Relaxed structures: Fm-3m TiN(100) on Fm-3m Cs2PbCl6(100)

13 cells of TiN(100) on 2 of Cs2PbCl6(100), with [05-1] along [001]; the film is strained by −3.8% and −3.8% in the plane and +1.5% along its normal. The learned potential PET-MAD placed the film on the substrate, for up to three pairs of terminations. DFT then relaxed up to 6 Å on each side of the interface, with the rest of the substrate held and the rest of the film rigid, and the same atoms of each slab alone.

The interface (48 Cl, 16 Cs, 78 N, 8 Pb and 78 Ti atoms), relaxed in r2SCAN+rVV10:
228
Lattice="7.3373 7.3373 0 -7.3373 7.3373 0 0 0 48" pbc="T T F"
Cl -3.671 10.999 6.632
Cl 3.666 10.999 6.632
Cs -3.676 7.33 6.936
Cs 3.661 7.33 6.936
Cl -5.453 5.463 9.21
Cl -1.884 5.464 9.207
Cl 1.885 5.463 9.21
Cl 5.454 5.464 9.207
Cl -5.452 9.199 9.212
Cl -1.885 9.195 9.21
Cl 1.885 9.199 9.212
Cl 5.452 9.195 9.21
Pb -3.667 11 9.195
Pb 3.671 11 9.195
Cl -3.664 3.666 11.736
Cl -3.664 11.004 11.736
Cs 0.005 3.665 11.804
Cs 0.005 11.002 11.804
Cs -3.665 7.333 11.87
Cl -0.002 7.334 11.906
Cs 3.672 7.333 11.87
Cl 7.335 7.334 11.906
Pb 0 0 14.449
Cl -1.799 1.799 14.449
Cl 1.799 1.799 14.449
Cl -5.538 5.538 14.449
Cl -1.799 5.538 14.449
Cl 1.799 5.538 14.449
Cl 5.538 5.538 14.449
Pb 0 7.337 14.449
Cl -1.799 9.136 14.449
Cl 1.799 9.136 14.449
Cl 0 0 16.994
Cs 0 3.669 17.044
Cs -3.669 7.337 17.044
Cl 0 7.337 16.994
Cs 3.669 7.337 17.044
Cs 0 11.006 17.044
Cl -3.669 3.669 17.094
Cl 3.669 3.669 17.094
Cl -1.87 1.87 19.638
Cl 1.87 1.87 19.638
Pb -3.669 3.669 19.638
Pb 3.669 3.669 19.638
Cl -5.468 5.468 19.638
Cl -1.87 5.468 19.638
Cl 1.87 5.468 19.638
Cl 5.468 5.468 19.638
Cl -1.87 9.207 19.638
Cl 1.87 9.207 19.638
Cl -3.678 3.677 22.186
Cs -0.001 3.72 22.186
Cl -0.031 7.353 22.19
Cl -3.663 10.999 22.185
Cs -0.004 10.95 22.222
Cl 0.038 14.628 22.16
Cs -3.622 7.336 22.296
Cs 3.605 7.334 22.266
Pb 7.306 7.365 24.659
Cl -1.836 1.86 24.799
Cl 1.894 5.387 24.828
Pb 0.001 7.317 24.759
Cl 1.911 9.242 24.941
Cl -1.969 5.458 24.973
Cl 5.485 5.563 24.986
Cl -5.506 9.125 24.994
Cl -1.949 9.215 25.001
Cl -5.53 5.585 25.088
Cs -0.029 3.727 26.9
Cs -0.023 10.924 26.927
Cl 6.513 7.795 28.041
Cl 0.759 6.98 28.052
Ti 0.792 6.824 30.381
Ti 6.44 7.939 30.372
N 0.231 2.308 30.506
N -3.154 4.557 30.487
N -0.338 5.117 30.503
N 2.49 5.686 30.516
N 5.305 6.243 30.532
N -6.535 6.81 30.546
N -3.722 7.381 30.48
N -0.909 7.952 30.545
N 1.926 8.52 30.538
N 4.741 9.076 30.512
N -4.29 10.205 30.486
N -1.465 10.766 30.465
N 1.358 11.332 30.465
Ti -1.468 3.423 30.684
Ti 1.361 4.002 30.686
Ti 4.18 4.555 30.679
Ti -4.844 5.686 30.672
Ti -2.028 6.254 30.667
Ti 3.615 7.381 30.662
Ti -5.416 8.508 30.667
Ti -2.601 9.076 30.673
Ti 0.229 9.636 30.685
Ti 3.05 10.207 30.68
Ti -0.336 12.464 30.682
N 0.794 6.816 32.634
N 6.436 7.946 32.632
Ti 0.215 2.283 32.714
N -1.462 3.431 32.668
N 1.354 3.993 32.668
Ti -3.155 4.558 32.722
N 4.176 4.566 32.667
Ti -0.323 5.141 32.714
N -4.854 5.689 32.666
Ti 2.47 5.703 32.718
N -2.028 6.251 32.663
Ti 5.317 6.269 32.716
Ti -6.561 6.829 32.718
Ti -3.723 7.381 32.714
N 3.615 7.381 32.658
Ti -0.884 7.932 32.718
N -5.417 8.511 32.663
Ti 1.914 8.493 32.718
N -2.591 9.073 32.667
Ti 4.76 9.059 32.718
N 0.229 9.638 32.673
Ti -4.29 10.204 32.722
N 3.054 10.196 32.667
Ti -1.467 10.768 32.716
Ti 1.359 11.332 32.716
N -0.337 12.462 32.671
Ti -1.464 3.429 34.77
Ti 1.357 3.995 34.771
Ti 4.179 4.561 34.774
Ti -4.851 5.688 34.773
Ti -2.028 6.25 34.768
Ti 0.794 6.816 34.803
Ti 3.615 7.381 34.767
Ti 6.436 7.945 34.804
Ti -5.417 8.511 34.768
Ti -2.594 9.073 34.773
Ti 0.228 9.637 34.77
Ti 3.051 10.201 34.775
Ti -0.336 12.462 34.77
N 0.228 2.301 34.855
N -3.157 4.558 34.857
N -0.336 5.123 34.855
N 2.486 5.689 34.855
N 5.309 6.253 34.857
N -6.545 6.817 34.856
N -3.723 7.381 34.857
N -0.9 7.944 34.856
N 1.921 8.508 34.857
N 4.744 9.072 34.855
N -4.288 10.203 34.857
N -1.464 10.767 34.856
N 1.357 11.332 34.856
Ti 0.229 2.302 36.98
N -1.464 3.429 36.951
N 1.358 3.994 36.951
Ti -3.158 4.559 36.98
N 4.18 4.558 36.951
Ti -0.336 5.124 36.98
N -4.85 5.687 36.951
Ti 2.486 5.688 36.98
N -2.028 6.252 36.951
Ti 5.308 6.253 36.98
Ti -6.545 6.817 36.98
N 0.794 6.816 36.951
Ti -3.722 7.381 36.98
N 3.616 7.38 36.951
Ti -0.9 7.946 36.98
N 6.438 7.945 36.951
N -5.415 8.509 36.951
Ti 1.922 8.51 36.98
N -2.593 9.074 36.951
Ti 4.744 9.075 36.98
N 0.229 9.638 36.951
Ti -4.287 10.204 36.98
N 3.052 10.202 36.951
Ti -1.465 10.768 36.98
Ti 1.357 11.332 36.98
N -0.335 12.46 36.951
N 0.227 2.3 39.106
Ti -1.468 3.429 39.086
Ti 1.354 3.993 39.086
N -3.159 4.558 39.106
Ti 4.176 4.558 39.086
N -0.337 5.122 39.106
Ti -4.854 5.686 39.086
N 2.485 5.686 39.106
Ti -2.032 6.251 39.086
N 5.307 6.251 39.106
N -6.546 6.815 39.106
Ti 0.79 6.815 39.086
N -3.724 7.38 39.106
Ti 3.612 7.38 39.086
N -0.902 7.944 39.106
Ti 6.434 7.944 39.086
Ti -5.418 8.509 39.086
N 1.921 8.508 39.106
Ti -2.596 9.073 39.086
N 4.742 9.073 39.106
Ti 0.226 9.637 39.086
N -4.288 10.202 39.106
Ti 3.048 10.202 39.086
N -1.466 10.766 39.106
N 1.356 11.331 39.106
Ti -0.339 12.46 39.086
Ti 0.228 2.3 41.124
Ti -3.158 4.558 41.124
Ti -0.336 5.122 41.124
Ti 2.486 5.686 41.124
Ti 5.308 6.251 41.124
Ti -6.545 6.815 41.124
Ti -3.723 7.38 41.124
Ti -0.901 7.944 41.124
Ti 1.921 8.508 41.124
Ti 4.743 9.073 41.124
Ti -4.287 10.202 41.124
Ti -1.465 10.766 41.124
Ti 1.357 11.331 41.124
N -1.465 3.431 41.351
N 1.357 3.995 41.351
N 4.179 4.559 41.351
N -4.851 5.688 41.351
N -2.029 6.253 41.351
N 0.793 6.817 41.351
N 3.615 7.381 41.351
N 6.437 7.946 41.351
N -5.416 8.51 41.351
N -2.593 9.075 41.351
N 0.229 9.639 41.351
N 3.051 10.204 41.351
N -0.336 12.461 41.351

The strained slab of Fm-3m TiN(100) alone (78 N and 78 Ti atoms), relaxed in r2SCAN+rVV10:
156
Lattice="7.3373 7.3373 0 -7.3373 7.3373 0 0 0 24" pbc="T T F"
N 0.228 2.302 6.57
N -3.158 4.559 6.57
N -0.336 5.124 6.57
N 2.486 5.688 6.57
N 5.308 6.253 6.57
N -6.545 6.817 6.57
N -3.723 7.381 6.57
N -0.901 7.946 6.57
N 1.922 8.51 6.57
N 4.744 9.075 6.57
N -4.287 10.204 6.57
N -1.465 10.768 6.57
N 1.357 11.332 6.57
Ti -1.465 3.431 6.784
Ti 1.357 3.995 6.784
Ti 4.179 4.559 6.784
Ti -4.851 5.688 6.784
Ti -2.029 6.253 6.784
Ti 0.793 6.817 6.784
Ti 3.615 7.381 6.784
Ti 6.437 7.946 6.784
Ti -5.416 8.51 6.784
Ti -2.594 9.075 6.784
Ti 0.228 9.639 6.784
Ti 3.05 10.204 6.784
Ti -0.336 12.461 6.784
Ti 0.228 2.302 8.829
N -1.465 3.431 8.775
N 1.357 3.995 8.775
Ti -3.158 4.559 8.829
N 4.179 4.559 8.775
Ti -0.336 5.124 8.829
N -4.851 5.688 8.775
Ti 2.486 5.688 8.829
N -2.029 6.253 8.775
Ti 5.308 6.253 8.829
Ti -6.545 6.817 8.829
N 0.793 6.817 8.775
Ti -3.723 7.381 8.829
N 3.615 7.381 8.775
Ti -0.901 7.946 8.829
N 6.437 7.946 8.775
N -5.416 8.51 8.775
Ti 1.922 8.51 8.829
N -2.594 9.075 8.775
Ti 4.744 9.075 8.829
N 0.228 9.639 8.775
Ti -4.287 10.203 8.829
N 3.05 10.203 8.775
Ti -1.465 10.768 8.829
Ti 1.357 11.332 8.829
N -0.336 12.461 8.775
Ti -1.465 3.43 10.876
Ti 1.357 3.995 10.876
Ti 4.179 4.559 10.876
Ti -4.851 5.688 10.876
Ti -2.03 6.252 10.876
Ti 0.793 6.817 10.876
Ti 3.615 7.381 10.876
Ti 6.437 7.946 10.876
Ti -5.416 8.51 10.876
Ti -2.594 9.074 10.876
Ti 0.228 9.639 10.876
Ti 3.05 10.203 10.876
Ti -0.336 12.461 10.876
N 0.228 2.302 10.967
N -3.158 4.559 10.967
N -0.336 5.123 10.967
N 2.486 5.688 10.967
N 5.308 6.252 10.967
N -6.545 6.817 10.967
N -3.723 7.381 10.967
N -0.901 7.946 10.967
N 1.921 8.51 10.967
N 4.743 9.074 10.967
N -4.287 10.203 10.967
N -1.465 10.768 10.967
N 1.357 11.332 10.967
Ti 0.228 2.302 13.089
N -1.464 3.43 13.06
N 1.358 3.994 13.06
Ti -3.158 4.56 13.089
N 4.18 4.559 13.06
Ti -0.336 5.124 13.089
N -4.851 5.688 13.06
Ti 2.486 5.689 13.089
N -2.029 6.252 13.06
Ti 5.308 6.253 13.089
Ti -6.545 6.817 13.089
N 0.794 6.816 13.06
Ti -3.723 7.382 13.089
N 3.616 7.381 13.06
Ti -0.901 7.946 13.089
N 6.438 7.945 13.06
N -5.415 8.509 13.06
Ti 1.921 8.511 13.089
N -2.593 9.074 13.06
Ti 4.743 9.075 13.089
N 0.229 9.638 13.06
Ti -4.287 10.204 13.089
N 3.051 10.203 13.06
Ti -1.465 10.768 13.089
Ti 1.357 11.333 13.089
N -0.335 12.46 13.06
N 0.227 2.3 15.215
Ti -1.468 3.429 15.195
Ti 1.354 3.994 15.195
N -3.16 4.558 15.215
Ti 4.176 4.558 15.195
N -0.337 5.122 15.215
Ti -4.854 5.687 15.195
N 2.485 5.687 15.215
Ti -2.032 6.251 15.195
N 5.307 6.251 15.215
N -6.546 6.816 15.215
Ti 0.79 6.816 15.195
N -3.724 7.38 15.215
Ti 3.612 7.38 15.195
N -0.902 7.944 15.215
Ti 6.434 7.944 15.195
Ti -5.419 8.509 15.195
N 1.92 8.509 15.215
Ti -2.597 9.073 15.195
N 4.742 9.073 15.215
Ti 0.225 9.638 15.195
N -4.288 10.202 15.215
Ti 3.047 10.202 15.195
N -1.466 10.767 15.215
N 1.356 11.331 15.215
Ti -0.339 12.46 15.195
Ti 0.228 2.3 17.233
Ti -3.159 4.558 17.233
Ti -0.337 5.122 17.233
Ti 2.485 5.687 17.233
Ti 5.308 6.251 17.233
Ti -6.545 6.816 17.233
Ti -3.723 7.38 17.233
Ti -0.901 7.944 17.233
Ti 1.921 8.509 17.233
Ti 4.743 9.073 17.233
Ti -4.287 10.202 17.233
Ti -1.465 10.766 17.233
Ti 1.357 11.331 17.233
N -1.465 3.431 17.46
N 1.357 3.995 17.46
N 4.179 4.56 17.46
N -4.851 5.689 17.46
N -2.029 6.253 17.46
N 0.793 6.817 17.46
N 3.615 7.382 17.46
N 6.437 7.946 17.46
N -5.416 8.511 17.46
N -2.594 9.075 17.46
N 0.228 9.639 17.46
N 3.05 10.204 17.46
N -0.336 12.461 17.46
